Relaxed structures: Fm-3m SrO(100) on Pnma SrCO3(101)

4 cells of SrO(100) on 1 of SrCO3(101), with [001] along [010]; the film is strained by −0.2% and −0.8% in the plane and +0.5% along its normal. The learned potential PET-MAD placed the film on the substrate, for up to three pairs of terminations. DFT then relaxed up to 6 Å on each side of the interface, with the rest of the substrate held and the rest of the film rigid, and the same atoms of each slab alone.

The interface (16 C, 76 O and 44 Sr atoms), relaxed in r2SCAN+rVV10:
136
Lattice="5.1074 0 0 0 10.2787 0 0 0 50.4" pbc="T T F"
O 2.699 10.059 7.243
O 4.949 10.053 7.248
C 3.825 0.295 7.564
Sr 1.27 1.914 7.726
O 0.164 4.204 8.071
O 2.385 4.184 8.096
O 3.827 1.422 8.225
C 1.277 4.77 8.345
Sr 1.274 8.334 8.383
O 1.282 5.925 8.954
O 3.829 7.765 9.082
Sr 3.829 5.321 9.866
C 3.829 8.764 9.887
O 1.277 1.886 10.16
O 2.717 9.292 10.267
O 4.94 9.289 10.271
Sr 3.83 1.368 10.826
C 1.278 3.012 10.793
O 2.391 3.546 11.143
O 0.164 3.553 11.13
O 2.717 6.633 12.02
O 4.944 6.63 12.024
C 3.831 7.151 12.405
Sr 1.277 8.806 12.354
O 0.158 0.875 12.891
O 2.395 0.875 12.891
O 3.831 8.241 13.096
Sr 1.277 4.817 13.163
C 1.277 1.408 13.264
O 3.831 4.31 13.945
O 1.277 2.426 14.056
C 3.831 5.328 14.738
Sr 3.831 1.919 14.839
O 1.277 8.774 14.906
O 2.712 5.861 15.111
O 4.949 5.861 15.111
Sr 3.831 8.209 15.648
C 1.277 9.864 15.597
O 0.158 0.116 15.972
O 2.395 0.116 15.972
O 2.712 3.217 16.867
O 4.949 3.217 16.867
C 3.831 3.748 17.242
Sr 1.277 5.403 17.191
O 0.158 7.751 17.728
O 2.395 7.751 17.728
O 3.831 4.838 17.933
Sr 1.277 1.415 18
C 1.277 8.283 18.101
O 3.831 0.907 18.783
O 1.277 9.302 18.893
C 3.831 1.925 19.575
O 1.277 5.37 19.743
Sr 3.831 8.794 19.676
O 2.712 2.458 19.948
O 4.949 2.458 19.948
C 1.276 6.46 20.427
Sr 3.831 4.827 20.498
O 0.163 6.99 20.797
O 2.389 6.99 20.799
O 2.712 10.097 21.713
O 4.947 10.091 21.726
C 3.828 0.355 22.05
Sr 1.278 2.033 22.012
O 0.17 4.379 22.57
O 2.39 4.375 22.573
O 3.828 1.484 22.679
Sr 1.274 8.233 22.895
C 1.28 4.88 22.986
O 3.825 7.637 23.548
O 1.281 5.844 23.841
C 3.827 8.602 24.408
Sr 3.837 5.307 24.574
O 2.72 9.111 24.813
O 4.938 9.072 24.851
Sr 3.84 1.125 25.149
O 1.285 1.54 25.078
C 1.286 2.831 25.314
O 0.16 3.432 25.379
O 2.413 3.428 25.382
O 3.842 5.805 27.239
Sr 3.846 8.344 27.5
O 3.841 0.701 27.553
Sr 1.288 5.731 27.563
Sr 1.288 0.586 27.681
Sr 3.842 3.271 27.731
O 1.292 8.268 27.812
O 1.287 3.128 27.953
O 1.289 0.601 30.227
Sr 3.843 0.622 30.217
O 1.288 5.763 30.166
Sr 3.842 5.801 30.231
Sr 1.29 8.322 30.211
O 3.844 8.335 30.18
Sr 1.288 3.195 30.288
O 3.842 3.244 30.253
Sr 1.289 0.631 32.81
O 3.843 0.631 32.81
O 1.289 3.201 32.81
Sr 3.843 3.201 32.81
Sr 1.289 5.771 32.81
O 3.843 5.771 32.81
O 1.289 8.34 32.81
Sr 3.843 8.34 32.81
O 1.289 0.631 35.398
Sr 3.843 0.631 35.398
Sr 1.289 3.201 35.398
O 3.843 3.201 35.398
O 1.289 5.771 35.398
Sr 3.843 5.771 35.398
Sr 1.289 8.34 35.398
O 3.843 8.34 35.398
Sr 1.289 0.631 37.985
O 3.843 0.631 37.985
O 1.289 3.201 37.985
Sr 3.843 3.201 37.985
Sr 1.289 5.771 37.985
O 3.843 5.771 37.985
O 1.289 8.34 37.985
Sr 3.843 8.34 37.985
O 1.287 0.63 40.569
Sr 3.843 0.632 40.572
Sr 1.289 3.201 40.572
O 3.841 3.199 40.569
O 1.287 5.769 40.569
Sr 3.843 5.771 40.572
Sr 1.289 8.341 40.572
O 3.841 8.339 40.569
Sr 1.288 0.629 43.13
O 3.841 0.624 43.057
O 1.288 3.193 43.057
Sr 3.841 3.199 43.13
Sr 1.288 5.768 43.13
O 3.841 5.763 43.057
O 1.288 8.333 43.057
Sr 3.841 8.338 43.13

The strained slab of Fm-3m SrO(100) alone (28 O and 28 Sr atoms), relaxed in r2SCAN+rVV10:
56
Lattice="5.1074 0 0 0 10.2787 0 0 0 28.8" pbc="T T F"
Sr 1.288 0.634 6.685
O 3.842 0.632 6.744
O 1.288 3.201 6.744
Sr 3.841 3.203 6.685
Sr 1.288 5.773 6.685
O 3.842 5.771 6.744
O 1.288 8.341 6.744
Sr 3.841 8.343 6.685
O 1.288 0.634 9.211
Sr 3.842 0.634 9.237
Sr 1.288 3.204 9.237
O 3.842 3.203 9.211
O 1.288 5.773 9.211
Sr 3.842 5.774 9.237
Sr 1.288 8.343 9.237
O 3.842 8.343 9.211
Sr 1.289 0.635 11.813
O 3.842 0.635 11.813
O 1.289 3.205 11.813
Sr 3.842 3.205 11.813
Sr 1.289 5.774 11.813
O 3.842 5.774 11.813
O 1.289 8.344 11.813
Sr 3.842 8.344 11.813
O 1.289 0.635 14.4
Sr 3.842 0.635 14.4
Sr 1.289 3.205 14.4
O 3.842 3.205 14.4
O 1.289 5.774 14.4
Sr 3.842 5.774 14.4
Sr 1.289 8.344 14.4
O 3.842 8.344 14.4
Sr 1.289 0.635 16.987
O 3.842 0.635 16.987
O 1.289 3.205 16.987
Sr 3.842 3.205 16.987
Sr 1.289 5.774 16.987
O 3.842 5.774 16.987
O 1.289 8.344 16.987
Sr 3.842 8.344 16.987
O 1.287 0.633 19.572
Sr 3.843 0.636 19.574
Sr 1.289 3.205 19.574
O 3.841 3.203 19.572
O 1.287 5.773 19.572
Sr 3.843 5.775 19.574
Sr 1.289 8.345 19.574
O 3.841 8.342 19.572
Sr 1.288 0.633 22.132
O 3.841 0.628 22.06
O 1.287 3.197 22.06
Sr 3.841 3.202 22.132
Sr 1.288 5.772 22.132
O 3.841 5.767 22.06
O 1.287 8.337 22.06
Sr 3.841 8.342 22.132
